Relaxed structures: I4/mmm SrO2(001) on F-43m BN(100)

1 cell of SrO2(001) on 2 of BN(100), with [010] along [001]; the film is strained by +2.2% and +2.2% in the plane and −0.9% along its normal. The learned potential PET-MAD placed the film on the substrate, for up to three pairs of terminations. DFT then relaxed up to 6 Å on each side of the interface, with the rest of the substrate held and the rest of the film rigid, and the same atoms of each slab alone.

The interface (16 B, 16 N, 12 O and 6 Sr atoms), relaxed in r2SCAN+rVV10:
50
Lattice="2.5531 2.5531 0 -2.5531 2.5531 0 0 0 48" pbc="T T F"
B 2.55 2.555 6.914
N -0.001 1.27 7.298
N -0.001 3.839 7.295
B -1.276 1.277 8.203
B 1.276 1.277 8.202
N -1.264 2.553 9.11
N 1.264 2.553 9.11
B 0 0 10.017
B 0.001 2.554 10.017
N 0 1.276 10.906
N 0 3.83 10.906
B -1.276 1.276 11.809
B 1.276 1.276 11.809
N -1.277 2.553 12.712
N 1.277 2.553 12.712
B 0 0 13.614
B 0 2.553 13.614
N 0 1.276 14.517
N 0 3.83 14.517
B -1.276 1.276 15.42
B 1.276 1.276 15.42
N -1.277 2.553 16.322
N 1.277 2.553 16.322
B 0 0 17.221
B 0 2.553 17.235
N -0.001 1.256 18.119
N -0.001 3.849 18.118
B 1.276 1.276 19.065
B 1.275 3.829 19.063
N -1.152 2.551 19.897
N 1.15 2.554 19.897
B 0 2.543 20.89
O 0.003 2.52 22.173
Sr 1.306 3.773 23.941
O -1.248 3.778 24.657
O 1.315 3.769 26.479
Sr -1.238 3.766 27.045
O 1.314 3.761 27.927
O -1.239 3.761 29.72
Sr 1.315 3.762 30.468
O -1.239 3.761 31.216
O 1.314 3.761 33.01
Sr -1.238 3.762 33.758
O 1.314 3.761 34.506
O -1.239 3.761 36.299
Sr 1.301 3.762 37.04
O -1.258 3.763 37.788
O 1.308 3.76 39.588
Sr -1.25 3.755 40.3
O 1.301 3.75 41.095

The strained slab of I4/mmm SrO2(001) alone (12 O and 6 Sr atoms), relaxed in r2SCAN+rVV10:
18
Lattice="2.5531 2.5531 0 -2.5531 2.5531 0 0 0 32" pbc="T T F"
O -1.135 3.79 7.034
Sr -1.13 1.24 7.834
O -1.126 3.796 8.534
O -1.142 1.253 10.332
Sr -1.131 3.795 11.067
O -1.12 1.234 11.813
O -1.12 3.788 13.607
Sr -1.119 1.235 14.355
O -1.12 3.787 15.103
O -1.12 1.234 16.896
Sr -1.119 3.788 17.645
O -1.12 1.234 18.393
O -1.12 3.788 20.186
Sr -1.134 1.235 20.927
O -1.139 3.79 21.674
O -1.126 1.233 23.475
Sr -1.131 3.781 24.187
O -1.133 1.224 24.982
